Relaxed structures from a DFT study of In on B's site beside a vacancy of N in free-standing monolayer h-BN

They can include metastable forms and reference structures, such as a clean host or a free molecule. Learned potentials proposed many of the starting structures, and made any amorphous part.

A slab (B80InN80, charge -2, net moment 1 μB), relaxed in r2SCAN+rVV10:
161
Lattice="22.4948 0 0 -11.2474 19.4811 0 0 0 16" pbc="T T F"
B 9.989 -0.001 6.918
B 12.506 -0.001 6.918
N 9.987 1.442 6.944
N 12.508 1.442 6.944
N -2.503 14.436 6.944
N 0 14.438 6.925
N 2.504 14.436 6.944
B -1.253 15.158 6.92
B 1.253 15.158 6.92
N -3.76 16.598 6.936
N -1.253 16.601 6.901
N 1.254 16.601 6.901
N 3.76 16.598 6.936
B -2.511 17.32 6.913
B 0 17.32 6.899
B 2.511 17.32 6.913
N -2.512 18.763 6.914
N 0 18.763 6.904
N 2.512 18.763 6.914
B -3.775 19.479 6.941
B 3.775 19.479 6.941
N 4.928 1.441 7.043
N 7.464 1.442 6.968
N 15.031 1.442 6.968
N 17.567 1.441 7.044
B 6.192 2.153 7.015
B 8.724 2.157 6.972
B 11.248 2.158 6.961
B 13.772 2.157 6.972
B 16.303 2.153 7.016
N 6.219 3.598 7.041
N 8.733 3.6 7.008
N 11.248 3.601 6.999
N 13.762 3.6 7.008
N 16.277 3.598 7.041
B 7.476 4.316 7.036
B 9.99 4.318 7.021
B 12.505 4.318 7.021
B 15.019 4.316 7.037
N -2.5 10.111 7.035
N 0 10.114 7.027
N 2.501 10.111 7.034
B -3.752 10.828 7.035
B -1.251 10.833 7.012
B 1.251 10.833 7.012
B 3.752 10.828 7.035
N -3.751 12.27 7.009
N -1.251 12.275 6.976
N 1.251 12.275 6.975
N 3.752 12.27 7.008
B -5.004 12.991 7.036
B -2.503 12.994 6.975
B 0 12.996 6.957
B 2.504 12.994 6.974
B 5.005 12.99 7.035
N -5.004 14.431 7.014
N 5.005 14.431 7.013
B -3.758 15.156 6.962
B 3.759 15.156 6.962
B -5.02 17.318 6.975
B 5.021 17.317 6.976
N -5.022 18.761 6.955
N 5.022 18.761 6.955
B -6.291 19.473 7.023
B 6.291 19.473 7.023
B 3.639 2.144 7.115
B 18.856 2.144 7.115
N 3.707 3.596 7.107
N 18.789 3.595 7.108
B 4.964 4.313 7.077
B 17.531 4.313 7.077
N -2.487 5.778 7.126
N 0 5.807 7.148
N 2.488 5.778 7.125
N 4.982 5.762 7.083
N 7.486 5.762 7.062
N 9.994 5.762 7.058
N 12.502 5.762 7.058
N 15.009 5.762 7.063
N 17.513 5.762 7.084
B -3.737 6.492 7.097
B -1.25 6.513 7.123
B 1.25 6.513 7.123
B 3.737 6.492 7.096
B 6.235 6.483 7.077
B 8.74 6.483 7.075
B 11.248 6.483 7.077
B 13.755 6.482 7.075
B 16.26 6.483 7.078
N -3.745 7.939 7.079
N 3.745 7.939 7.078
N 6.243 7.929 7.085
N 8.744 7.927 7.104
N 11.248 7.926 7.117
N 13.751 7.927 7.105
N 16.252 7.929 7.085
N -1.25 7.955 7.085
N 1.251 7.955 7.085
B 9.996 8.65 7.132
B 12.499 8.65 7.132
B -4.995 8.657 7.076
B -2.5 8.668 7.067
B 0 8.673 7.067
B 2.5 8.668 7.067
B 4.996 8.657 7.075
B 7.495 8.651 7.103
B 15.001 8.651 7.103
N -4.998 10.101 7.064
N 4.999 10.101 7.063
N 7.498 10.095 7.119
N 14.997 10.095 7.119
B -6.25 10.822 7.09
B 6.25 10.822 7.09
N -6.25 12.263 7.087
N 6.251 12.263 7.087
B -6.26 15.153 7.076
B 6.26 15.153 7.076
N -6.261 16.592 7.054
N 6.261 16.592 7.054
N -7.518 18.756 7.118
N 7.518 18.756 7.118
N 2.353 1.434 7.213
N 20.143 1.434 7.213
B -1.056 2.178 7.248
B 1.057 2.178 7.247
N -1.217 3.623 7.202
N 1.217 3.623 7.202
B -2.47 4.326 7.151
B 2.47 4.326 7.151
B 0 4.374 7.188
N 9.997 10.092 7.175
N 12.498 10.092 7.175
B 8.749 10.82 7.166
B 11.248 10.819 7.21
B 13.746 10.82 7.167
N 8.75 12.261 7.204
N 13.745 12.261 7.204
B 7.503 12.987 7.151
B 14.993 12.987 7.152
N -7.502 14.424 7.161
N 7.502 14.424 7.161
B -7.521 17.315 7.174
B 7.522 17.315 7.174
N 11.248 12.257 7.278
B 10 12.991 7.289
B 12.495 12.991 7.289
B 8.753 15.153 7.293
B 13.742 15.153 7.293
N -8.749 16.581 7.34
N 8.75 16.581 7.34
N 10 14.425 7.379
N 12.495 14.425 7.379
B -8.789 19.444 7.402
B 8.789 19.444 7.402
B 11.248 15.17 7.492
N 11.248 16.591 7.698
B -9.976 17.335 7.666
B 9.976 17.335 7.666
N -9.872 18.721 7.884
N 9.872 18.721 7.884
In 0 0.415 9.101

A slab (B80InN80, charge -2, net moment 1 μB), relaxed in HSE06:
161
Lattice="22.4557 0 0 -11.2278 19.4472 0 0 0 16" pbc="T T F"
B 7.459 -0.001 6.916
B 9.972 0.001 6.899
B 12.485 0.001 6.898
B 14.998 0 6.915
N 7.45 1.44 6.944
N 9.97 1.441 6.926
N 12.487 1.441 6.927
N 15.007 1.44 6.944
B 11.229 2.156 6.945
N -1.248 12.255 6.949
N 1.25 12.255 6.945
B -2.499 12.973 6.95
B 0.001 12.975 6.931
B 2.5 12.973 6.943
N -2.498 14.413 6.92
N 0.001 14.414 6.902
N 2.5 14.413 6.915
B -3.752 15.132 6.936
B -1.251 15.134 6.898
B 1.252 15.134 6.896
B 3.754 15.132 6.929
N -3.753 16.571 6.91
N -1.251 16.573 6.88
N 1.252 16.573 6.878
N 3.755 16.571 6.905
B -5.012 17.289 6.945
B -2.506 17.292 6.89
B 0.001 17.293 6.878
B 2.508 17.292 6.887
B 5.014 17.289 6.941
N -5.014 18.73 6.926
N -2.508 18.732 6.891
N 0.001 18.732 6.884
N 2.509 18.732 6.89
N 5.016 18.73 6.924
N 4.917 1.44 7.012
N 17.54 1.44 7.013
B 6.18 2.15 6.987
B 16.277 2.15 6.989
B 8.708 2.154 6.952
B 13.749 2.154 6.953
N 6.208 3.592 7.01
N 8.718 3.594 6.989
N 11.228 3.595 6.985
N 13.739 3.594 6.991
N 16.249 3.593 7.014
B 4.956 4.305 7.036
B 7.463 4.309 7.011
B 9.973 4.311 7.005
B 12.484 4.311 7.007
B 14.994 4.309 7.016
B 17.501 4.305 7.042
N 4.973 5.753 7.04
N 7.473 5.752 7.036
N 9.976 5.752 7.043
N 12.48 5.752 7.045
N 14.983 5.752 7.043
N 17.483 5.753 7.048
B 3.732 6.481 7.046
B 6.225 6.472 7.042
N -3.738 7.926 7.04
N -1.247 7.942 7.033
N 1.249 7.942 7.029
N 3.739 7.925 7.03
N 6.232 7.916 7.049
B -4.987 8.642 7.046
B 4.989 8.642 7.035
B -2.496 8.654 7.026
B 0.001 8.658 7.018
B 2.497 8.654 7.018
N -4.989 10.084 7.036
N -2.496 10.094 7.001
N 0.001 10.098 6.987
N 2.497 10.094 6.993
N 4.991 10.084 7.025
B -3.746 10.81 7.007
B -1.249 10.815 6.979
B 1.25 10.815 6.975
B 3.747 10.81 6.997
N -3.745 12.25 6.983
N 3.746 12.25 6.973
N 6.241 12.242 7.047
B -4.996 12.969 7.007
B 4.998 12.969 6.998
N -4.996 14.407 6.984
N 4.997 14.407 6.976
B -6.25 15.128 7.04
B 6.251 15.128 7.034
N -6.25 16.565 7.018
N 6.252 16.565 7.014
B -6.282 19.441 6.991
B 6.283 19.441 6.991
B 3.629 2.14 7.078
B 18.828 2.14 7.081
N -1.214 3.617 7.141
N 1.215 3.617 7.137
N 3.699 3.589 7.061
N 18.757 3.589 7.066
B -2.466 4.319 7.097
B 2.467 4.319 7.092
B 0 4.366 7.121
N -2.482 5.768 7.07
N 0.001 5.798 7.079
N 2.484 5.768 7.064
B -3.731 6.481 7.054
B -1.247 6.502 7.063
B 1.249 6.502 7.06
B 8.726 6.471 7.053
B 11.228 6.471 7.062
B 13.731 6.471 7.058
B 16.232 6.472 7.051
N 8.73 7.913 7.08
N 11.228 7.912 7.099
N 13.727 7.913 7.086
N 16.225 7.916 7.059
B 7.483 8.636 7.072
B 9.98 8.635 7.108
B 12.477 8.635 7.112
B 14.974 8.636 7.081
N 7.485 10.078 7.085
N 9.98 10.075 7.145
N 12.476 10.075 7.148
N 14.972 10.078 7.094
B 6.241 10.803 7.053
B 8.735 10.801 7.131
B 13.722 10.801 7.138
B 16.216 10.803 7.063
N -6.239 12.242 7.057
B 7.491 12.965 7.109
B 14.966 12.965 7.117
N -7.489 14.4 7.122
N 7.49 14.4 7.115
B -7.509 17.286 7.136
B 7.511 17.286 7.133
N -7.507 18.725 7.084
N 7.509 18.725 7.082
N 2.343 1.434 7.18
N 20.114 1.434 7.181
B -1.05 2.177 7.202
B 1.051 2.177 7.2
B 11.228 10.8 7.178
N 8.735 12.24 7.163
N 11.228 12.237 7.238
N 13.722 12.24 7.169
B 9.984 12.969 7.245
B 12.473 12.969 7.248
B 8.739 15.127 7.246
B 13.718 15.127 7.249
N 9.983 14.401 7.33
N 12.474 14.401 7.332
N -8.734 16.553 7.296
N 8.736 16.553 7.294
B 11.228 15.144 7.444
B -8.777 19.411 7.37
B 8.778 19.411 7.371
B -9.958 17.304 7.624
B 9.959 17.304 7.624
N 11.228 16.562 7.651
N -9.855 18.686 7.855
N 9.855 18.685 7.856
In 0 0.373 9.122

A slab (B80InN80, charge +1), relaxed in HSE06:
161
Lattice="22.4557 0 0 -11.2278 19.4472 0 0 0 16" pbc="T T F"
B 9.987 0 7.314
B 12.469 0 7.323
N 9.985 1.443 7.341
N 12.471 1.443 7.348
N 0 14.392 7.344
B -1.246 15.115 7.332
B 1.246 15.115 7.345
N -1.245 16.557 7.302
N 1.245 16.557 7.314
B -2.488 17.279 7.334
B 0 17.28 7.296
N -2.484 18.723 7.333
N 0 18.723 7.293
B 7.51 -0.001 7.411
B 14.946 -0.002 7.433
N 7.502 1.443 7.437
B 8.747 2.167 7.399
B 11.228 2.167 7.358
B 13.709 2.167 7.409
N 8.74 3.608 7.442
N 11.228 3.608 7.403
N 13.716 3.607 7.447
B 9.986 4.332 7.441
B 12.47 4.331 7.442
N -1.247 12.23 7.426
N 1.247 12.23 7.441
B -2.494 12.953 7.415
B 0 12.952 7.4
B 2.494 12.954 7.442
N -2.493 14.393 7.369
N 2.492 14.393 7.396
B -3.738 15.114 7.407
B 3.737 15.114 7.441
N -3.734 16.557 7.39
N 3.734 16.557 7.42
B 2.488 17.279 7.355
N 2.484 18.723 7.351
N 14.954 1.442 7.454
B 7.502 4.332 7.515
B 14.955 4.331 7.517
N 7.493 5.769 7.546
N 9.983 5.771 7.492
N 12.473 5.77 7.49
N 14.963 5.769 7.539
B 8.741 6.493 7.535
B 11.228 6.494 7.513
B 13.716 6.493 7.527
N -4.992 10.081 7.544
N -2.495 10.071 7.533
N 0 10.068 7.544
B -3.743 10.797 7.511
B -1.247 10.793 7.499
B 1.248 10.794 7.514
B 3.744 10.797 7.546
N -3.741 12.234 7.462
N 3.741 12.235 7.5
B -4.988 12.956 7.494
B 4.988 12.956 7.536
N -4.985 14.396 7.478
N 4.984 14.396 7.519
B -4.973 17.275 7.487
B 4.972 17.275 7.519
N -4.959 18.722 7.491
N 4.959 18.721 7.519
B 6.273 2.168 7.555
B 16.183 2.167 7.568
N 6.254 3.607 7.575
N 16.203 3.607 7.58
N 17.455 5.765 7.645
B 6.252 6.491 7.599
B 16.205 6.491 7.584
N -3.747 7.919 7.622
N 3.747 7.92 7.647
N 6.244 7.927 7.601
N 8.737 7.931 7.575
N 11.228 7.932 7.564
N 13.719 7.931 7.561
N 16.213 7.927 7.577
B -2.498 8.638 7.61
B 0 8.636 7.637
B 2.499 8.638 7.632
B 4.998 8.646 7.609
B 17.459 8.645 7.579
B 7.492 8.651 7.596
B 9.983 8.654 7.593
B 12.473 8.654 7.585
B 14.964 8.651 7.573
N 2.495 10.072 7.559
N 4.992 10.081 7.582
N 7.489 10.09 7.617
N 9.982 10.093 7.645
N 12.474 10.094 7.633
N 14.967 10.09 7.586
B 6.24 10.804 7.597
B 13.72 10.814 7.629
B 16.215 10.805 7.559
N -6.237 12.243 7.553
N 6.237 12.242 7.595
B -7.483 12.963 7.627
B -6.227 15.113 7.577
B 6.227 15.112 7.616
N -6.218 16.554 7.6
N 6.217 16.554 7.635
N 5.031 1.442 7.68
N 17.425 1.441 7.695
B 5.021 4.333 7.675
B 17.436 4.332 7.672
N 5.002 5.766 7.657
B 3.76 6.489 7.7
B 18.697 6.489 7.683
N -1.248 7.908 7.676
N 1.248 7.909 7.687
B 8.736 10.813 7.653
B 11.228 10.816 7.673
N 8.735 12.254 7.7
N 11.228 12.256 7.744
N 13.721 12.254 7.673
B 7.483 12.963 7.663
N -7.478 14.403 7.663
N 7.478 14.402 7.699
B -6.178 19.44 7.655
B 6.178 19.44 7.678
N 3.769 3.606 7.812
N 18.688 3.606 7.81
N -2.505 5.761 7.787
N 2.506 5.762 7.799
B -1.254 6.482 7.782
B 1.255 6.482 7.791
B 9.982 12.977 7.772
B 12.474 12.978 7.758
B -8.719 15.118 7.814
B 8.72 15.117 7.84
B -7.448 17.262 7.793
B 7.448 17.262 7.82
N -7.4 18.712 7.831
B 3.824 2.172 7.855
B 18.633 2.172 7.862
B 2.539 4.343 7.893
B 19.918 4.342 7.887
N 0 5.745 7.871
N 9.981 14.42 7.875
N 12.476 14.42 7.861
N -8.701 16.553 7.931
N 7.4 18.712 7.853
B 0.001 4.332 8.016
B 11.229 15.148 7.973
N 8.702 16.553 7.953
N 2.584 1.433 8.107
N 19.874 1.433 8.114
N -1.267 3.608 8.068
N 1.268 3.608 8.071
B 1.451 2.241 8.208
B 21.006 2.242 8.209
N 11.229 16.594 8.187
B -9.927 17.268 8.218
B 9.929 17.268 8.229
B -8.592 19.393 8.151
B 8.595 19.393 8.164
N -9.753 18.669 8.48
N 9.756 18.669 8.49
In 0.002 0.519 8.707

A slab (B80InN80, net moment 1 μB), relaxed in HSE06:
161
Lattice="22.4557 0 0 -11.2278 19.4472 0 0 0 16" pbc="T T F"
B 7.479 -0.001 7.102
B 9.978 0 7.074
B 12.478 0 7.074
B 14.978 -0.001 7.103
N 7.47 1.441 7.129
N 9.976 1.441 7.1
N 12.481 1.441 7.1
N 14.987 1.441 7.129
B 8.723 2.158 7.129
B 11.228 2.159 7.116
B 13.733 2.158 7.129
N -1.248 12.246 7.147
N 1.248 12.246 7.146
B -2.497 12.966 7.143
B 0 12.967 7.127
B 2.498 12.966 7.141
N -2.496 14.406 7.111
N 0 14.406 7.093
N 2.497 14.406 7.109
B -3.746 15.125 7.126
B -1.249 15.126 7.086
B 1.25 15.126 7.085
B 3.747 15.125 7.124
N -3.746 16.566 7.099
N -1.249 16.567 7.063
N 1.25 16.567 7.063
N 3.747 16.566 7.098
B -4.997 17.283 7.142
B -2.499 17.286 7.073
B 0 17.287 7.058
B 2.5 17.286 7.072
B 4.998 17.283 7.141
N -4.995 18.727 7.124
N -2.499 18.728 7.072
N 0 18.728 7.06
N 2.5 18.728 7.072
N 4.995 18.727 7.124
N 4.958 1.44 7.232
N 17.498 1.44 7.233
B 6.216 2.157 7.185
B 16.241 2.156 7.186
N 6.225 3.598 7.208
N 8.727 3.599 7.165
N 11.228 3.599 7.155
N 13.73 3.599 7.166
N 16.232 3.598 7.21
B 7.478 4.318 7.196
B 9.978 4.318 7.177
B 12.478 4.318 7.178
B 14.978 4.318 7.198
N 4.984 5.757 7.25
N 7.481 5.758 7.222
N 9.979 5.759 7.215
N 12.477 5.759 7.216
N 14.975 5.758 7.223
B 6.235 6.48 7.238
B 8.732 6.48 7.232
B 11.228 6.48 7.234
B 13.725 6.48 7.233
B 16.221 6.48 7.24
N -3.741 7.923 7.246
N 3.742 7.923 7.243
N 6.237 7.92 7.244
N 16.22 7.92 7.247
B -4.991 8.644 7.24
B -2.497 8.648 7.236
B 0 8.65 7.238
B 2.498 8.648 7.234
B 4.992 8.644 7.237
N -4.99 10.083 7.229
N -2.495 10.086 7.205
N 0 10.087 7.199
N 2.496 10.086 7.202
N 4.991 10.083 7.225
B -3.745 10.806 7.203
B -1.248 10.807 7.183
B 1.249 10.807 7.182
B 3.745 10.806 7.2
B 6.24 10.804 7.248
N -6.239 12.242 7.247
N -3.743 12.244 7.176
N 3.744 12.244 7.174
N 6.24 12.242 7.244
B -4.993 12.964 7.199
B 4.994 12.964 7.196
N -4.992 14.403 7.177
N 4.993 14.403 7.175
B -6.241 15.122 7.239
B 6.242 15.122 7.238
N -6.239 16.561 7.224
N 6.24 16.561 7.224
B -6.244 19.44 7.206
B 6.245 19.44 7.207
B 3.704 2.153 7.329
B 18.753 2.153 7.33
N 3.724 3.595 7.306
N 18.733 3.595 7.307
B 2.493 4.328 7.349
B 4.981 4.316 7.251
B 17.476 4.316 7.253
N -2.49 5.764 7.305
N 0 5.777 7.336
N 2.491 5.764 7.304
N 17.473 5.757 7.252
B -3.742 6.484 7.267
B -1.25 6.494 7.301
B 1.251 6.494 7.3
B 3.742 6.484 7.265
N -1.248 7.929 7.256
N 1.249 7.929 7.255
N 8.733 7.92 7.26
N 11.228 7.92 7.272
N 13.724 7.92 7.262
B 7.486 8.642 7.259
B 9.981 8.642 7.285
B 12.476 8.642 7.286
B 14.97 8.642 7.262
N 7.487 10.082 7.274
N 9.981 10.082 7.324
N 12.475 10.082 7.325
N 14.97 10.082 7.277
B -6.239 10.804 7.251
B 8.735 10.806 7.317
B 13.721 10.806 7.319
B 7.488 12.964 7.305
B 14.968 12.964 7.307
N -7.486 14.401 7.32
N 7.487 14.401 7.319
N -7.471 18.72 7.316
N 7.472 18.72 7.317
N -1.231 3.611 7.437
N 1.232 3.611 7.436
B -2.492 4.328 7.35
B 0 4.353 7.407
B 11.228 10.806 7.357
N 8.736 12.245 7.353
N 11.228 12.244 7.421
N 13.721 12.245 7.355
B 9.983 12.971 7.433
B 12.473 12.971 7.434
B -7.487 17.276 7.356
B 7.488 17.276 7.357
N 2.429 1.433 7.479
N 20.028 1.433 7.48
B -1.208 2.198 7.531
B 1.209 2.198 7.53
N 9.983 14.408 7.525
N 12.474 14.408 7.525
B -8.732 15.123 7.452
B 8.732 15.123 7.452
N -8.724 16.554 7.518
N 8.724 16.554 7.519
B 11.228 15.144 7.636
B -8.704 19.403 7.62
B 8.705 19.403 7.621
N 11.228 16.574 7.85
B -9.945 17.286 7.837
B 9.946 17.286 7.838
N -9.806 18.679 8.074
N 9.807 18.679 8.075
In 0.001 0.456 8.942

A slab (B80InN80, net moment 1 μB), relaxed in HSE06:
161
Lattice="22.4557 0 0 -11.2278 19.4472 0 0 0 16" pbc="T T F"
B 7.478 -0.001 7.126
B 9.978 0 7.114
B 12.478 0.001 7.105
B 14.978 0 7.104
N 7.469 1.441 7.141
N 9.975 1.442 7.134
N 12.48 1.442 7.132
N 14.986 1.442 7.137
B 8.723 2.159 7.15
N 0 14.408 7.142
N 2.497 14.407 7.126
B -1.249 15.127 7.145
B 1.249 15.128 7.119
B 3.747 15.126 7.126
N -1.249 16.568 7.119
N 1.249 16.568 7.097
N 3.747 16.567 7.098
B -2.499 17.287 7.124
B 0 17.288 7.103
B 2.499 17.287 7.089
B 4.998 17.285 7.125
N -4.995 18.726 7.142
N -2.499 18.728 7.113
N 0 18.729 7.102
N 2.499 18.729 7.089
N 4.995 18.728 7.106
N 4.956 1.44 7.213
N 17.499 1.442 7.209
B 6.214 2.157 7.177
B 11.228 2.16 7.151
B 13.733 2.159 7.154
B 16.241 2.158 7.184
N 6.224 3.598 7.193
N 8.726 3.6 7.181
N 11.228 3.6 7.191
N 13.729 3.6 7.2
N 16.231 3.599 7.221
B 4.979 4.317 7.221
B 7.477 4.318 7.196
B 9.977 4.319 7.205
B 12.478 4.319 7.218
B 14.977 4.319 7.229
N 4.983 5.758 7.22
N 7.48 5.759 7.219
N 9.978 5.759 7.244
B 3.742 6.485 7.231
B 6.235 6.48 7.221
B 8.731 6.48 7.245
N 1.248 7.93 7.241
N 3.742 7.924 7.218
N 6.236 7.921 7.229
B 2.498 8.649 7.219
B 4.991 8.645 7.218
B 0 8.651 7.245
N 0 10.088 7.223
N 2.496 10.087 7.2
N 4.991 10.084 7.212
B -1.248 10.809 7.229
B 1.249 10.809 7.198
B 3.745 10.807 7.194
B 6.24 10.805 7.238
N -1.247 12.247 7.205
N 1.248 12.247 7.173
N 3.744 12.245 7.173
N 6.24 12.244 7.233
B -2.497 12.967 7.212
B 0 12.968 7.172
B 2.498 12.967 7.155
B 4.994 12.965 7.188
N -4.991 14.403 7.246
N -2.496 14.407 7.18
N 4.993 14.404 7.165
B -3.746 15.125 7.191
B 6.243 15.123 7.218
N -3.746 16.566 7.153
N 6.241 16.562 7.197
B -4.997 17.283 7.177
B -6.245 19.44 7.201
B 6.245 19.442 7.176
B 3.701 2.153 7.295
B 18.754 2.155 7.301
N 3.722 3.595 7.265
N 18.733 3.596 7.29
B -2.492 4.329 7.329
B 2.492 4.328 7.303
B 17.475 4.318 7.259
N -2.491 5.766 7.301
N 0 5.778 7.305
N 2.49 5.765 7.263
N 12.477 5.759 7.263
N 14.975 5.759 7.269
N 17.472 5.759 7.277
B -3.742 6.486 7.288
B -1.25 6.496 7.293
B 1.25 6.495 7.27
B 11.228 6.48 7.274
B 13.724 6.48 7.286
B 16.221 6.481 7.285
N -3.742 7.924 7.287
N -1.248 7.93 7.269
N 8.732 7.92 7.273
N 11.228 7.92 7.315
N 13.724 7.92 7.324
N 16.219 7.921 7.308
B -4.991 8.645 7.3
B -2.497 8.65 7.272
B 7.486 8.643 7.257
B 9.98 8.643 7.313
B 12.475 8.643 7.341
B 14.97 8.643 7.329
N -4.99 10.084 7.302
N -2.495 10.087 7.259
N 7.487 10.083 7.271
N 9.981 10.083 7.349
B -6.239 10.804 7.327
B -3.744 10.807 7.273
B 8.735 10.807 7.324
N -6.238 12.243 7.324
N -3.743 12.245 7.253
B -4.992 12.965 7.275
B 7.488 12.965 7.294
N 7.487 14.402 7.3
B -6.241 15.122 7.291
N -6.239 16.561 7.258
B 7.489 17.278 7.321
N -7.474 18.72 7.304
N 7.474 18.722 7.273
N 2.424 1.434 7.441
N 20.03 1.435 7.438
N -1.231 3.612 7.397
N 1.231 3.612 7.387
B 0 4.354 7.365
N 12.475 10.082 7.38
N 14.97 10.083 7.351
B 11.227 10.806 7.394
B 13.721 10.806 7.383
N 8.735 12.246 7.353
N 11.227 12.245 7.449
N 13.721 12.245 7.412
B -7.487 12.964 7.37
B 9.982 12.973 7.442
N -7.486 14.401 7.37
B 8.732 15.125 7.434
B -7.489 17.277 7.365
B -1.204 2.198 7.489
B 1.203 2.198 7.485
B 12.472 12.972 7.471
N 9.982 14.41 7.522
N 12.472 14.409 7.549
B -8.733 15.124 7.48
N -8.726 16.555 7.525
N 8.725 16.556 7.488
B 11.226 15.146 7.639
B -8.708 19.406 7.595
B 8.705 19.406 7.581
N 11.225 16.578 7.838
B -9.949 17.29 7.827
B 9.944 17.289 7.812
N 9.804 18.683 8.044
N -9.811 18.685 8.052
In -0.006 0.462 8.911

A slab (B80InN80, charge -1), relaxed in HSE06:
161
Lattice="22.4557 0 0 -11.2278 19.4472 0 0 0 16" pbc="T T F"
B 7.458 -0.001 6.912
B 9.972 0.001 6.892
B 12.484 0.001 6.898
B 14.998 -0.001 6.924
N 7.449 1.441 6.94
N 9.97 1.441 6.917
N 12.486 1.441 6.923
B 8.707 2.154 6.942
B 11.228 2.155 6.934
N -1.248 12.255 6.944
N 1.249 12.256 6.949
B -2.499 12.974 6.936
B 0 12.976 6.928
B 2.499 12.974 6.945
N -2.499 14.413 6.906
N 0 14.415 6.896
N 2.499 14.413 6.916
B -3.752 15.132 6.92
B -1.251 15.134 6.889
B 1.251 15.134 6.894
B 3.753 15.132 6.932
N -3.753 16.572 6.899
N -1.251 16.574 6.872
N 1.252 16.574 6.878
N 3.754 16.572 6.911
B -5.012 17.29 6.937
B -2.507 17.292 6.881
B 0 17.292 6.874
B 2.507 17.292 6.891
N -5.014 18.731 6.923
N -2.508 18.732 6.885
N 0 18.733 6.881
N 2.509 18.732 6.895
N 5.015 18.731 6.937
N 4.917 1.441 7.02
N 15.007 1.441 6.952
N 17.539 1.441 7.031
B 6.179 2.15 6.988
B 16.277 2.15 7
B 13.749 2.154 6.951
N 6.207 3.594 7.012
N 8.717 3.595 6.973
N 11.228 3.596 6.965
N 13.739 3.595 6.981
N 16.249 3.593 7.022
B 7.462 4.309 7.002
B 9.972 4.311 6.983
B 12.484 4.311 6.986
B 14.994 4.309 7.01
N 7.473 5.753 7.023
N 9.976 5.753 7.012
N 12.48 5.753 7.014
N 14.983 5.753 7.028
B 6.223 6.473 7.041
B 8.724 6.472 7.028
B 11.228 6.472 7.027
B 13.732 6.472 7.031
B 16.233 6.473 7.043
N -3.738 7.926 7.05
N 6.232 7.917 7.045
N 16.224 7.917 7.043
B -4.986 8.643 7.037
B 4.987 8.643 7.042
B -2.496 8.655 7.041
B 0 8.66 7.049
B 2.496 8.655 7.045
N -4.989 10.085 7.018
N -2.496 10.095 7.003
N 0 10.099 7.005
N 2.496 10.095 7.01
N 4.99 10.085 7.027
B -6.239 10.805 7.035
B -3.745 10.811 6.994
B -1.249 10.816 6.984
B 1.249 10.816 6.988
B 3.745 10.812 7.004
B 6.239 10.805 7.044
N -6.239 12.243 7.029
N 6.24 12.243 7.04
N -3.745 12.251 6.965
N 3.745 12.251 6.976
B -4.996 12.97 6.984
B 4.996 12.97 6.997
N -4.996 14.408 6.964
N 4.996 14.408 6.977
B -6.25 15.129 7.024
B 6.25 15.129 7.036
N -6.251 16.566 7.009
N 6.251 16.566 7.022
B 5.013 17.29 6.951
B -6.282 19.442 6.994
B 6.282 19.442 7.006
B 3.628 2.141 7.095
B 18.828 2.14 7.103
N 3.699 3.59 7.086
N 18.757 3.59 7.093
B -2.465 4.32 7.134
B 2.466 4.32 7.131
B 4.954 4.306 7.05
B 17.502 4.306 7.058
N -2.483 5.769 7.109
N 0 5.8 7.133
N 2.483 5.769 7.107
N 4.973 5.754 7.055
N 17.483 5.754 7.059
B -3.73 6.482 7.074
B -1.247 6.504 7.107
B 1.248 6.504 7.107
B 3.73 6.482 7.073
N -1.248 7.943 7.067
N 1.248 7.943 7.069
N 3.738 7.927 7.053
N 8.729 7.914 7.051
N 11.228 7.913 7.058
N 13.727 7.914 7.051
B 7.481 8.638 7.054
B 9.979 8.636 7.073
B 12.477 8.636 7.072
B 14.975 8.638 7.051
N 7.485 10.079 7.066
N 9.98 10.076 7.111
N 12.476 10.076 7.108
N 14.972 10.079 7.06
B 8.734 10.803 7.107
B 11.228 10.802 7.143
B 13.722 10.803 7.101
N 8.735 12.24 7.143
N 13.721 12.24 7.137
B 7.49 12.966 7.098
B 14.966 12.966 7.089
N -7.489 14.401 7.101
N 7.489 14.401 7.111
B -7.509 17.287 7.132
B 7.51 17.287 7.142
N -7.507 18.726 7.087
N 7.507 18.726 7.097
N 2.343 1.434 7.196
N 20.113 1.434 7.202
B -1.05 2.177 7.231
B 1.051 2.177 7.228
N -1.214 3.618 7.184
N 1.215 3.618 7.182
B 0 4.368 7.17
N 11.228 12.237 7.21
B 9.983 12.97 7.225
B 12.473 12.97 7.221
B 8.739 15.128 7.242
B 13.718 15.128 7.235
N 9.983 14.4 7.318
N 12.474 14.4 7.315
N -8.734 16.552 7.29
N 8.735 16.552 7.298
B 11.229 15.144 7.433
B -8.776 19.411 7.378
B 8.778 19.411 7.385
N 11.229 16.56 7.649
B -9.957 17.302 7.624
B 9.959 17.302 7.628
N -9.853 18.683 7.861
N 9.856 18.683 7.865
In 0.003 0.37 9.128
